Relaxed point defects in Al3Te3Sb (Pc)

Each is one defect in a periodic cell, named by the atoms that it adds and removes. Nearby atoms may have rearranged, and its site needn't be the most stable one. Unless it was free, the lattice is the bulk crystal's, which may come from another functional.

One interstitial Sb atom (Al24Sb9Te24, charge +3), loosely relaxed in r2SCAN+rVV10:
57
Lattice="4.9639 -8.5259 6.947 4.9639 8.5259 6.947 -4.7853 0 13.8376" pbc="T T T"
Al 2.379 1.061 3.381
Sb 2.541 -3.178 6.126
Te 2.434 0.98 6.112
Sb 2.595 5.366 6.154
Al 0.923 -1.129 6.912
Al 1.27 3.238 6.963
Sb 4.122 -0.619 8.133
Te 5.348 1.561 9.321
Te 4.953 -7.514 9.451
Te 5.071 -3.197 9.504
Sb 1.357 -5.373 9.605
Te 1.268 -1.009 9.571
Sb 1.344 3.166 9.606
Te 4.956 5.58 9.582
Al 0.062 -3.232 10.425
Al 3.874 -5.442 10.483
Al -0.129 1.11 10.472
Al 3.822 3.378 10.52
Te 3.785 -1.044 12.733
Te 3.618 7.435 12.771
Sb 0.125 5.315 13.029
Te 3.732 -5.509 13.114
Sb 0.174 -3.196 13.063
Te 0.269 0.98 13.087
Te 3.727 2.955 13.109
Te 7.612 0.993 13.205
Al 2.745 -3.128 13.812
Al -1.113 3.112 13.819
Al -1.25 -1.09 13.866
Al 6.058 -1.089 13.892
Al 6.246 3.152 13.902
Al 2.691 5.31 13.854
Te 2.573 -7.523 16.274
Te 2.552 0.947 16.356
Sb -0.95 -5.307 16.488
Te 2.578 -2.975 16.486
Te -0.923 -1.023 16.527
Te 6.397 -1.012 16.53
Sb -0.983 3.167 16.471
Te 2.551 5.505 16.493
Al 1.629 -5.341 17.203
Al 1.596 3.152 17.221
Al -2.291 -3.15 17.29
Al 5.065 -3.137 17.32
Al 4.889 1.037 17.358
Te 1.383 -5.672 19.846
Te 1.372 7.518 19.821
Te 1.347 -1.092 19.871
Te 1.365 3.037 19.86
Te 5.208 1 20.018
Al 0.362 -3.437 20.666
Al 3.846 3.142 20.771
Al 0.389 5.352 20.755
Al 3.802 -1.068 20.886
Te 4.092 -1.042 23.517
Al 2.77 -3.191 24.3
Al 2.81 1.071 24.434

One interstitial Sb atom (Al24Sb9Te24, charge -1), loosely relaxed in r2SCAN+rVV10:
57
Lattice="4.9639 -8.5259 6.947 4.9639 8.5259 6.947 -4.7853 0 13.8376" pbc="T T T"
Te 0.041 0.973 2.468
Al 2.349 1.039 3.517
Sb 2.55 -3.192 6.086
Sb 2.529 5.337 6.085
Te 2.573 0.942 6.161
Al 1.261 3.133 6.881
Al 1.051 -1.142 6.969
Te 5.01 1 9.187
Sb 1.462 -5.403 9.525
Te 4.798 -2.949 9.531
Sb 1.4 3.098 9.531
Te 1.275 -1.162 9.619
Te 4.942 5.514 9.596
Al 4.011 3.113 10.197
Al 4.005 -5.375 10.297
Al -0.258 -3.417 10.252
Al 7.26 -3.104 10.373
Al -0.059 1.019 10.392
Al 7.252 1.104 10.39
Te 3.766 -1.099 12.729
Te 3.83 2.978 12.777
Sb 0.112 -3.218 12.925
Te 3.74 -5.556 12.957
Te -3.673 -0.878 13.013
Te 7.556 0.948 13.03
Sb 0.203 5.306 13.037
Te 3.663 7.302 12.967
Te 0.22 1.002 13.068
Al 2.712 -3.218 13.721
Al -1.265 -1.097 13.843
Al 6.251 3.118 13.798
Al -1.136 3.167 13.821
Al 6.048 -1.113 13.889
Al 2.688 5.141 14.141
Sb 2.924 3.157 16.098
Te 2.56 -7.358 16.301
Te 2.733 0.39 16.296
Te 2.635 -3.012 16.413
Sb -1.026 -5.341 16.45
Te 6.573 -1.121 16.518
Te -0.93 -1.022 16.503
Sb -1.201 3.259 16.493
Te 2.306 6.32 16.679
Al 1.538 -5.262 17.297
Al -2.294 -3.165 17.27
Al 5.147 -3.218 17.307
Al 5.021 0.938 17.276
Al 1.093 4.114 17.547
Te 1.369 -1.055 19.704
Te 1.315 -5.487 19.943
Te 5.161 0.998 19.975
Te 1.24 3.118 19.975
Al 0.323 -3.149 20.729
Al 3.699 -1.11 20.748
Al 3.808 3.155 20.726
Al 0.294 5.443 20.802
Te 3.879 -0.999 23.418

One interstitial Sb atom (Al24Sb9Te24, charge -3), relaxed in r2SCAN+rVV10:
57
Lattice="4.9639 -8.5259 6.947 4.9639 8.5259 6.947 -4.7853 0 13.8376" pbc="T T T"
Al 2.242 1.212 3.39
Sb 2.526 -3.109 6.001
Te 2.459 1.006 6.055
Al 1.269 3.251 6.848
Al 0.97 -1.099 6.883
Te 4.824 -7.473 9.441
Te 4.818 -2.917 9.434
Te 4.982 1.064 9.397
Sb 1.393 -5.155 9.532
Te 1.507 -0.84 9.506
Sb 1.353 3.189 9.512
Te 4.958 5.572 9.595
Al -0.13 1.106 10.248
Al 3.923 -5.249 10.335
Al 3.94 3.233 10.289
Al 0.211 -2.951 10.381
Al 7.28 -3.031 10.387
Al 7.318 1.19 10.425
Te 3.777 -1.255 12.598
Te 0.067 1.026 12.88
Te 3.814 2.899 12.884
Te 3.719 -5.541 12.988
Sb 0.178 -3.16 13.047
Te -3.675 -0.931 12.97
Sb 7.385 -2.998 13.055
Te 7.511 1.016 13.105
Sb 0.108 5.26 13.068
Te 3.53 7.056 13.165
Al 2.73 -3.21 13.845
Al -1.275 -1.063 13.835
Al -1.307 3.158 13.849
Al 6.244 3.216 13.808
Al 5.863 -0.905 14.149
Al 2.449 4.719 14.353
Te 3.759 0.421 15.789
Sb 1.503 2.21 15.764
Te 2.482 -7.456 16.229
Sb -1.026 -5.289 16.3
Te 2.615 -3.009 16.5
Te -0.951 -0.862 16.475
Sb -1.193 3.354 16.499
Te 6.722 -1.209 16.626
Te 2.624 5.843 16.819
Al 1.503 -5.31 17.189
Al -2.246 -3.105 17.168
Al 5.178 -3.122 17.342
Al 4.518 1.903 17.735
Al 2.449 3.429 17.855
Te 1.375 -0.966 19.746
Te 1.198 -5.49 19.834
Te 5.273 0.924 20.075
Te 1.13 3.056 20.098
Al 3.779 3.101 20.5
Al 0.298 -3.129 20.632
Al 3.71 -1.109 20.791
Al 0.199 5.433 20.768
Te 3.947 -0.949 23.456

One interstitial Sb atom (Al24Sb9Te24, charge +2, atomic moments summing to 0.5 μB), loosely relaxed in r2SCAN+rVV10:
57
Lattice="4.9639 -8.5259 6.947 4.9639 8.5259 6.947 -4.7853 0 13.8376" pbc="T T T"
Te -0.019 0.865 2.442
Al 2.329 1.064 3.41
Sb 2.539 -3.199 6.113
Te 2.539 1.026 6.083
Sb 2.584 5.346 6.148
Al 1.068 -1.073 6.913
Al 1.259 3.187 6.902
Sb 4.414 -0.651 8.476
Te 5.352 1.818 9.274
Te 5.014 -3.445 9.567
Te 1.308 -1.01 9.587
Sb 1.319 3.173 9.565
Te 4.955 5.651 9.583
Al 0.069 -3.215 10.409
Al 3.837 -5.652 10.48
Al -0.117 1.093 10.459
Al 3.772 3.476 10.531
Al 7.526 1.139 10.561
Te 3.796 -1.028 12.742
Te 3.711 7.481 12.819
Sb 0.176 -3.174 13.048
Sb 0.156 5.332 13.012
Te 3.698 -5.547 13.124
Te 0.261 0.98 13.081
Te 3.69 2.994 13.108
Te 7.597 1.005 13.172
Al 2.752 -3.137 13.778
Al -1.086 3.133 13.819
Al -1.272 -1.082 13.869
Al 6.076 -1.092 13.883
Al 6.221 3.152 13.88
Al 2.721 5.368 13.853
Te 2.556 -7.546 16.309
Te 2.518 0.938 16.355
Sb -0.917 -5.295 16.478
Te 2.575 -2.968 16.46
Te -0.939 -1.012 16.523
Te 6.393 -1.004 16.53
Sb 6.292 3.133 16.536
Sb -0.995 3.161 16.467
Te 2.546 5.508 16.49
Al 1.648 -5.336 17.206
Al 1.582 3.157 17.21
Al -2.287 -3.152 17.283
Al 5.055 -3.137 17.299
Al 4.857 1.035 17.343
Te 1.411 -5.651 19.847
Te 1.365 7.5 19.775
Te 1.304 -1.103 19.946
Te 1.391 3.043 19.851
Te 5.192 0.989 20.004
Al 0.32 -3.461 20.72
Al 3.87 3.157 20.764
Al 0.38 5.352 20.754
Al 3.779 -1.083 20.863
Te 3.972 -1.028 23.502
Al 2.716 -3.223 24.291

One interstitial Sb atom (Al24Sb9Te24, charge -2, atomic moments summing to 0.4 μB), loosely relaxed in r2SCAN+rVV10:
57
Lattice="4.9639 -8.5259 6.947 4.9639 8.5259 6.947 -4.7853 0 13.8376" pbc="T T T"
Al 2.182 1.107 3.4
Sb 2.536 -3.161 6.038
Te 2.531 0.99 6.055
Al 1.06 -1.087 6.894
Al 1.271 3.18 6.868
Te 4.772 -7.524 9.445
Te 4.944 1.065 9.424
Sb 1.379 -5.228 9.543
Te 4.832 -2.95 9.483
Te 1.528 -0.856 9.516
Sb 1.353 3.195 9.53
Te 4.916 5.573 9.606
Al 3.913 -5.289 10.349
Al 7.32 -3.1 10.346
Al -0.111 1.095 10.277
Al 3.926 3.228 10.34
Al 0.234 -2.988 10.363
Al 7.302 1.152 10.402
Te 3.792 -1.164 12.697
Te 0.102 0.978 12.911
Te 3.721 -5.522 13.006
Sb 0.193 -3.162 13.035
Sb 7.476 -3.149 13.002
Te 3.762 3.031 12.987
Sb 0.134 5.298 13.045
Te 3.638 7.381 12.976
Te 7.53 0.996 13.067
Al -1.292 -1.089 13.825
Al -1.223 3.135 13.836
Al 6.248 3.171 13.832
Al 2.744 -3.188 13.853
Al 6.049 -1.107 13.956
Al 2.63 5.213 14.084
Sb 1.529 2.429 15.731
Te 3.337 0.342 16.11
Te 2.501 -7.471 16.256
Sb -1.045 -5.308 16.335
Te 2.564 -3.072 16.507
Te 6.505 -1.092 16.528
Te -0.998 -0.926 16.477
Sb -1.229 3.219 16.485
Te 2.678 5.924 16.695
Al 1.483 -5.357 17.228
Al -2.291 -3.144 17.21
Al 5.123 -3.121 17.307
Al 4.455 1.912 17.772
Al 2.491 3.553 17.86
Te 1.342 -0.985 19.753
Te 1.249 -5.503 19.878
Te 1.284 7.563 19.873
Te 5.256 0.949 20.1
Te 1.165 3.05 20.077
Al 3.792 3.124 20.555
Al 0.313 -3.154 20.672
Al 3.684 -1.096 20.769
Al 0.252 5.407 20.79
Te 3.939 -0.989 23.435

One interstitial Al atom (Al25Sb8Te24, charge +3), relaxed in r2SCAN+rVV10:
57
Lattice="4.9639 -8.5259 6.947 4.9639 8.5259 6.947 -4.7853 0 13.8376" pbc="T T T"
Te -0.033 0.942 2.721
Al 2.491 1.077 3.536
Te -1.21 -0.986 5.988
Sb 2.581 -3.141 6.113
Sb 2.582 5.344 6.115
Te 2.661 1.002 6.17
Al 1.316 3.152 6.92
Al 1.135 -1.057 6.975
Al 5.031 -7.529 7.057
Te -2.375 0.926 9.422
Te 4.966 0.998 9.466
Sb 1.357 -5.36 9.598
Te 4.962 -2.998 9.64
Te 1.487 -1.004 9.614
Sb 1.416 3.176 9.571
Te 4.971 5.522 9.637
Al 3.874 -5.253 10.443
Al 0.117 -3.133 10.356
Al -0.012 1.075 10.387
Al 3.972 3.164 10.409
Te 3.774 -1.001 12.901
Sb 0.204 -3.187 13.01
Te 7.483 1.006 13.04
Sb 0.214 5.357 13.025
Te 3.755 -5.525 13.077
Te 0.323 1.015 13.052
Te 3.771 3.006 13.066
Al 2.768 -3.161 13.847
Al 2.774 5.358 13.84
Al -1.096 -1.047 13.899
Al -0.959 3.154 13.872
Al 6.245 3.265 13.912
Al 6.059 -1.181 13.99
Te 2.555 0.989 16.355
Sb -0.981 -5.327 16.464
Te 2.571 -3.039 16.507
Te -0.902 -1.015 16.532
Sb -0.985 3.204 16.506
Te 2.569 5.486 16.503
Te 6.41 -1.011 16.599
Al 1.593 -5.408 17.152
Al -2.258 -3.163 17.298
Al 5.084 -3.191 17.322
Al 1.595 3.153 17.308
Al 4.882 1.056 17.382
Te 1.391 -1.016 19.784
Te 1.435 7.477 19.761
Te 1.451 -5.355 19.918
Te 5.224 1.011 20.023
Te 1.366 3.047 19.968
Al 0.299 -3.048 20.844
Al 3.735 -1.075 20.797
Al 3.88 3.164 20.755
Al 0.305 5.294 20.847
Te 4.058 -1.02 23.452
Al 2.577 1.073 24.118
Al 2.698 -3.14 24.245

Te in place of one Al atom (Al23Sb8Te25, charge +3), loosely relaxed in r2SCAN+rVV10:
56
Lattice="4.9639 -8.5259 6.947 4.9639 8.5259 6.947 -4.7853 0 13.8376" pbc="T T T"
Te 0.148 0.836 1.909
Al 2.348 0.996 3.359
Te 2.515 0.991 6.027
Sb 2.556 -3.205 6.082
Al 1.11 -1.11 6.899
Al 1.249 3.102 6.983
Al 4.986 5.317 7.04
Te 4.985 -2.855 9.393
Te 4.951 1.006 9.392
Te 1.466 -1.025 9.552
Sb 1.468 3.191 9.616
Te 4.915 5.494 9.675
Al 0.089 -3.112 10.392
Al 7.295 1.04 10.396
Al 0.078 1.087 10.388
Te 3.971 -5.313 10.471
Al 4.007 3.136 10.456
Te 3.698 -1.189 12.761
Te 3.726 7.516 12.862
Sb 0.126 -3.22 13.037
Te 7.507 0.944 13.045
Te 0.216 0.976 13.032
Sb 0.181 5.34 13.035
Sb 7.417 -3.211 13.051
Te 3.724 2.996 13.092
Te -3.717 -0.836 13.331
Te 3.537 -5.751 13.577
Al 6.26 3.128 13.788
Al -1.092 3.157 13.79
Al 2.738 5.367 13.846
Al 5.991 -1.104 13.884
Al 2.657 -3.183 13.974
Al -1.184 -1.096 13.97
Te 2.72 -7.219 16.061
Te 2.648 1.16 16.298
Sb -1.042 3.157 16.449
Sb -1.044 -5.36 16.461
Te 6.422 -1.028 16.527
Sb 6.187 3.115 16.487
Te 2.549 5.594 16.52
Te 2.569 -2.83 16.591
Te -0.838 -1.042 16.594
Al 1.521 -5.153 17.211
Al -2.294 -3.169 17.265
Al 5.095 -3.17 17.332
Al 1.523 3.256 17.307
Al 4.906 0.935 17.464
Te 1.386 -5.514 19.811
Te 1.275 3.076 19.948
Te 1.319 -0.922 19.972
Te 5.146 0.974 20.075
Al 0.356 -3.207 20.583
Al 3.777 3.14 20.764
Al 3.705 -1.132 20.885
Te 4.073 -1.018 23.53
Al 2.688 -3.166 24.223

Te in place of one Al atom (Al23Sb8Te25, charge +1), relaxed in r2SCAN+rVV10:
56
Lattice="4.9639 -8.5259 6.947 4.9639 8.5259 6.947 -4.7853 0 13.8376" pbc="T T T"
Te -0.054 0.586 2.55
Al 2.32 1.017 3.486
Sb 2.607 -3.154 6.111
Te 2.602 0.988 6.144
Sb 2.513 5.327 6.082
Al 1.109 -1.097 6.933
Al 1.252 3.129 6.929
Te 4.985 1.045 9.389
Te 5.013 -2.534 9.469
Te 4.967 5.531 9.544
Te 1.412 -1.012 9.595
Sb 1.428 3.181 9.583
Te 4.018 -5.39 10.326
Al 0.083 -3.141 10.414
Al -0.012 1.1 10.416
Al 7.32 1.057 10.434
Al 3.998 3.196 10.362
Te 3.697 -1.118 12.877
Te 3.72 7.468 12.892
Te 3.784 2.996 13.015
Sb 0.171 -3.209 13.061
Te 7.585 0.948 13.095
Te 0.205 1.004 13.058
Sb 0.177 5.328 13.06
Te 3.605 -5.746 13.373
Al -1.131 3.157 13.837
Al 6.308 3.152 13.779
Al 2.749 5.306 13.848
Al 2.726 -3.254 13.917
Al -1.266 -1.094 13.862
Al 6.041 -1.111 13.887
Te 2.616 -7.35 16.253
Te 2.547 1.096 16.261
Sb -1.032 -5.343 16.496
Te -0.915 -1.005 16.512
Te 6.342 -1.042 16.548
Sb 6.168 3.105 16.466
Sb -1.116 3.191 16.495
Te 2.548 5.504 16.502
Te 2.544 -2.969 16.551
Al -2.281 -3.141 17.286
Al 1.48 3.193 17.312
Al 1.512 -5.273 17.357
Al 5.05 -3.206 17.351
Al 4.82 0.966 17.404
Te 1.443 -0.92 19.675
Te 1.357 7.532 19.791
Te 1.307 -5.45 20.015
Te 5.179 1.004 20.02
Te 1.306 3.015 19.963
Al 0.411 -3.015 20.723
Al 0.316 5.365 20.715
Al 3.707 -1.082 20.832
Al 3.815 3.15 20.781
Te 4.095 -0.975 23.474
Al 2.63 -3.07 24.193

Te in place of one Al atom (Al23Sb8Te25, charge +2, atomic moments summing to 0.6 μB), loosely relaxed in r2SCAN+rVV10:
56
Lattice="4.9639 -8.5259 6.947 4.9639 8.5259 6.947 -4.7853 0 13.8376" pbc="T T T"
Te 0.074 0.86 2.035
Al 2.323 1.017 3.386
Sb 2.59 -3.18 6.1
Te 2.54 0.993 6.051
Al 1.113 -1.105 6.911
Al 1.238 3.114 6.95
Te 5.053 -2.697 9.384
Te 4.965 1.019 9.381
Te 1.449 -1.021 9.567
Sb 1.434 3.171 9.599
Te 4.914 5.484 9.659
Al 0.097 -3.129 10.395
Al 0.017 1.077 10.407
Al 7.307 1.055 10.395
Al 3.982 3.135 10.44
Te 3.951 -5.347 10.489
Te 3.703 -1.17 12.802
Te 3.73 7.492 12.865
Sb 0.149 -3.217 13.041
Sb 7.445 -3.206 13.036
Te 7.528 0.95 13.049
Sb 0.176 5.339 13.036
Te 0.222 0.987 13.051
Te 3.744 2.993 13.091
Te -3.7 -0.856 13.268
Te 3.562 -5.784 13.492
Al 6.286 3.145 13.789
Al -1.104 3.158 13.807
Al 2.734 5.35 13.848
Al 2.701 -3.242 13.925
Al -1.196 -1.096 13.945
Al 6.014 -1.11 13.88
Te 2.64 -7.349 16.214
Te 2.569 1.096 16.312
Sb -1.033 -5.347 16.472
Te 6.391 -1.029 16.531
Sb 6.176 3.098 16.481
Sb -1.06 3.174 16.465
Te 2.554 5.548 16.522
Te 2.561 -2.916 16.55
Te -0.875 -1.032 16.579
Al 1.53 -5.233 17.263
Al -2.3 -3.165 17.282
Al 5.079 -3.185 17.33
Al 1.507 3.221 17.307
Al 4.852 0.943 17.429
Te 1.4 -0.889 19.796
Te 1.359 -5.464 19.887
Te 5.169 0.993 20.045
Te 1.289 3.069 19.957
Al 0.405 -3.096 20.62
Al 3.798 3.145 20.77
Al 3.711 -1.1 20.858
Al 0.236 5.333 20.85
Te 4.095 -0.986 23.504
Al 2.686 -3.121 24.2

Sb in place of one Al atom (Al23Sb9Te24, charge +2), loosely relaxed in r2SCAN+rVV10:
56
Lattice="4.9639 -8.5259 6.947 4.9639 8.5259 6.947 -4.7853 0 13.8376" pbc="T T T"
Al 2.348 1.039 3.416
Sb 2.568 -3.197 6.082
Te 2.552 0.993 6.076
Sb 2.49 5.32 6.1
Al 1.118 -1.108 6.914
Al 1.268 3.12 6.977
Te 5.034 -7.565 9.074
Te 4.939 1.014 9.411
Te 4.975 -2.903 9.454
Te 1.451 -1.01 9.568
Sb 1.444 3.199 9.618
Te 4.926 5.502 9.615
Al 0.1 -3.12 10.395
Al 0.035 1.095 10.404
Al 7.285 1.058 10.407
Al 3.995 3.16 10.436
Sb 3.982 -5.372 10.514
Te 3.709 -1.173 12.796
Te 3.74 7.497 12.858
Sb 0.138 -3.212 13.044
Te 0.223 0.977 13.045
Sb 0.183 5.344 13.038
Te 7.527 0.958 13.061
Te 3.734 2.997 13.083
Te -3.698 -0.873 13.153
Te 3.587 -5.737 13.476
Al 6.266 3.141 13.804
Al -1.09 3.155 13.801
Al -1.236 -1.094 13.914
Al 6.02 -1.106 13.884
Al 2.743 5.356 13.851
Al 2.676 -3.205 13.953
Te 2.675 -7.306 16.148
Te 2.573 1.081 16.312
Sb -1.038 -5.355 16.469
Te 6.397 -1.011 16.529
Sb 6.244 3.149 16.49
Sb -1.03 3.172 16.461
Te 2.559 5.557 16.52
Te 2.545 -2.893 16.577
Te -0.895 -1.022 16.552
Al 1.526 -5.225 17.253
Al -2.301 -3.161 17.262
Al 5.075 -3.159 17.334
Al 1.538 3.217 17.296
Al 4.877 1 17.398
Te 1.375 -5.512 19.871
Te 1.341 -0.953 19.865
Te 1.293 3.05 19.944
Te 5.149 0.983 20.029
Al 0.363 -3.185 20.633
Al 3.796 3.14 20.765
Al 0.266 5.34 20.802
Al 3.693 -1.112 20.851
Te 4.043 -1.001 23.498
Al 2.684 -3.155 24.22

Sb in place of one Al atom (Al23Sb9Te24, charge +1, atomic moments summing to 0.6 μB), relaxed in r2SCAN+rVV10:
56
Lattice="4.9639 -8.5259 6.947 4.9639 8.5259 6.947 -4.7853 0 13.8376" pbc="T T T"
Te 0.01 0.91 2.283
Al 2.324 1.047 3.44
Sb 2.581 -3.166 6.084
Te 2.567 1.004 6.099
Sb 2.502 5.322 6.081
Al 1.111 -1.09 6.922
Al 1.245 3.135 6.96
Te 5.008 -2.756 9.405
Te 4.946 1.029 9.413
Te 1.429 -1.007 9.578
Sb 1.413 3.176 9.61
Te 4.924 5.506 9.582
Al 0.103 -3.142 10.392
Al -0.023 1.082 10.43
Al 7.296 1.07 10.407
Al 3.972 3.173 10.412
Sb 4.018 -5.327 10.522
Te 3.711 -1.15 12.831
Te 3.733 7.489 12.864
Sb 0.163 -3.203 13.043
Sb 0.176 5.34 13.043
Te 0.234 0.988 13.075
Te 7.554 0.968 13.064
Te 3.76 3.007 13.064
Te 3.602 -5.721 13.484
Al -1.105 3.154 13.819
Al 6.29 3.159 13.806
Al 2.742 5.345 13.848
Al 2.711 -3.237 13.931
Al -1.254 -1.094 13.878
Al 6.042 -1.103 13.877
Te 2.563 1.064 16.302
Te 2.566 -7.485 16.384
Sb -1.028 -5.346 16.476
Te -0.934 -1.017 16.526
Te 6.374 -1.018 16.532
Sb 6.264 3.144 16.486
Sb -1.052 3.183 16.477
Te 2.558 5.513 16.513
Te 2.54 -2.968 16.565
Al 1.533 -5.303 17.303
Al -2.311 -3.159 17.264
Al 5.063 -3.176 17.335
Al 1.523 3.189 17.302
Al 4.87 1.016 17.384
Te 1.392 -0.919 19.746
Te 1.345 -5.47 19.941
Te 1.317 7.55 19.906
Te 5.183 1.001 20.018
Te 1.313 3.027 19.953
Al 0.391 -3.095 20.633
Al 3.701 -1.083 20.821
Al 3.821 3.15 20.767
Al 0.29 5.34 20.759
Te 4.05 -0.987 23.469
Al 2.661 -3.121 24.194

Al in place of one Te atom (Al25Sb8Te23, charge +1), relaxed in r2SCAN+rVV10:
56
Lattice="4.9639 -8.5259 6.947 4.9639 8.5259 6.947 -4.7853 0 13.8376" pbc="T T T"
Te -1.238 -0.958 5.977
Te 2.582 0.98 6
Sb 2.522 5.365 6.131
Sb 2.556 -3.183 6.151
Al 1.251 3.119 6.812
Al 1.123 -1.058 6.936
Al 5.024 5.437 7.078
Al 5.446 -7.298 8.602
Te 4.919 1.009 9.392
Te -2.443 0.916 9.512
Sb 1.36 3.152 9.492
Te 4.895 -3.075 9.646
Te 1.453 -0.986 9.594
Te 4.932 5.525 9.716
Al 3.915 -5.572 9.996
Al 0.099 -3.131 10.341
Al 7.427 -3.187 10.414
Al 7.251 1.042 10.414
Al -0.06 1.072 10.411
Al 3.9 3.141 10.387
Te 3.762 -5.585 12.793
Sb 0.127 -3.181 12.999
Te 3.657 -1.037 12.96
Te 3.671 3.02 13.042
Sb 0.186 5.378 13.002
Te 0.241 1.014 13.079
Te 7.477 1.006 13.079
Te -3.758 -0.684 13.407
Al 2.727 -3.29 13.759
Al 6.168 3.178 13.846
Al 2.735 5.389 13.824
Al 6.013 -1.088 13.914
Al -0.995 3.201 13.909
Al -1.191 -1.058 13.971
Te 2.487 1.034 16.418
Sb -1.033 -5.388 16.535
Te 2.571 -3.168 16.457
Sb -0.961 3.19 16.549
Sb 6.246 3.164 16.488
Te 2.555 5.551 16.497
Te -0.76 -1.141 16.577
Te 6.37 -0.98 16.557
Al -2.344 0.942 17.135
Al -2.264 -3.183 17.333
Al 5.079 -3.191 17.287
Al 1.583 3.238 17.345
Al 1.515 -5.466 17.363
Al 4.842 1.074 17.377
Te 1.371 -1.007 19.777
Te 5.17 1.023 20.031
Te 1.331 3.193 20.01
Te 1.388 -5.438 20.177
Al 3.697 -1.072 20.825
Al 3.845 3.174 20.817
Al 0.313 -3.058 20.86
Te 3.971 -1.035 23.487

Al in place of one Te atom (Al25Sb8Te23, charge +3), loosely relaxed in r2SCAN+rVV10:
56
Lattice="4.9639 -8.5259 6.947 4.9639 8.5259 6.947 -4.7853 0 13.8376" pbc="T T T"
Al 2.026 1.163 3.256
Al 2.483 -3.132 3.494
Te 2.421 1 5.897
Sb 2.547 -3.137 6.144
Sb 2.548 5.367 6.14
Al 1.28 3.158 6.902
Al 1.056 -1.069 6.956
Al 5.116 -7.41 7.799
Te -2.413 0.916 9.452
Te 4.948 -3.054 9.648
Te 1.462 -1.005 9.595
Te 5.041 0.946 9.575
Sb 1.411 3.131 9.561
Te 4.914 5.516 9.697
Al 3.949 -5.388 10.332
Al 0.15 -3.168 10.386
Al -0.048 1.058 10.405
Al 7.435 1.087 10.433
Al 3.957 3.121 10.446
Te 3.753 -1.025 12.924
Te 3.749 -5.572 12.993
Sb 0.161 -3.184 13.039
Sb 0.184 5.355 13.037
Te 3.665 7.507 12.955
Te -3.676 -0.871 13.051
Te 0.278 1.02 13.066
Te 3.739 2.974 13.099
Te 7.617 1.022 13.229
Al 2.741 -3.195 13.841
Al -1.17 -1.037 13.886
Al -1.016 3.173 13.871
Al 6.229 3.227 13.896
Al 2.726 5.317 13.886
Al 6.059 -1.126 14.003
Te 2.517 0.946 16.392
Sb -0.997 -5.288 16.506
Te 2.578 -3.078 16.521
Te -1.118 -0.885 16.526
Sb 6.336 3.099 16.53
Sb -1.09 3.188 16.509
Te 6.425 -1.003 16.618
Te 2.564 5.383 16.562
Al 1.56 -5.433 17.237
Al 5.108 -3.206 17.329
Al 4.857 1.027 17.409
Al 1.512 3.074 17.376
Te 1.358 -0.982 19.798
Te 1.381 -5.382 20.029
Te 1.302 3.084 20.045
Te 5.189 1.022 20.052
Al 0.287 -3.035 20.837
Al 3.705 -1.069 20.825
Al 3.834 3.164 20.793
Al 0.262 5.358 20.897
Te 4.084 -1.01 23.481
Al 2.7 -3.106 24.27

Al in place of one Te atom (Al25Sb8Te23, charge +5), relaxed in r2SCAN+rVV10:
56
Lattice="4.9639 -8.5259 6.947 4.9639 8.5259 6.947 -4.7853 0 13.8376" pbc="T T T"
Te 0.303 0.775 3.493
Al 2.876 1.066 4.185
Sb 2.505 -3.198 6.013
Te -1.216 -0.577 6.237
Al 4.538 1.03 6.44
Al 0.992 3.563 7.038
Al 0.981 -1.456 7.228
Te 4.748 0.969 9.227
Te -2.502 0.853 9.446
Te 4.893 5.517 9.498
Te 4.889 -3.154 9.598
Sb 1.27 3.113 9.576
Te 1.482 -1.066 9.722
Al 7.21 1.035 10.257
Al 3.844 3.229 10.256
Al 0.118 -3.281 10.38
Al -0.124 0.985 10.428
Al 3.921 -5.467 10.525
Te 3.684 -0.905 12.873
Te 7.485 0.992 12.915
Te 3.699 3.136 12.924
Sb 7.495 -3.153 12.952
Sb 0.044 -3.13 13.022
Te 0.207 1.004 13.052
Te 3.533 -5.368 13.17
Al 2.686 5.466 13.701
Al 6.037 -1.052 13.847
Al -1.142 3.135 13.804
Al 6.204 3.121 13.8
Al 2.572 -2.989 13.868
Al -1.376 -0.995 13.861
Te 2.52 0.944 16.233
Te 2.608 5.529 16.391
Te 2.462 -3.034 16.521
Te -0.964 -1.023 16.515
Te 6.393 -1.038 16.494
Sb -1.048 3.128 16.467
Sb 6.38 3.074 16.461
Al 1.56 3.178 17.021
Al 1.476 -5.392 17.245
Al -2.34 -3.143 17.184
Al 4.865 1.026 17.245
Al 4.986 -3.152 17.257
Te 1.32 -1.08 19.668
Te 1.276 7.581 19.706
Te 1.399 3.158 19.758
Te 1.308 -5.505 19.933
Sb 5.07 -3.16 19.918
Te 5.161 0.999 19.909
Al 0.275 5.444 20.696
Al 0.234 -3.229 20.778
Al 3.71 -1.035 20.763
Al 3.896 3.141 20.758
Te 3.928 -1.032 23.389
Sb 3.863 3.152 23.39
Al 2.636 -3.211 24.144
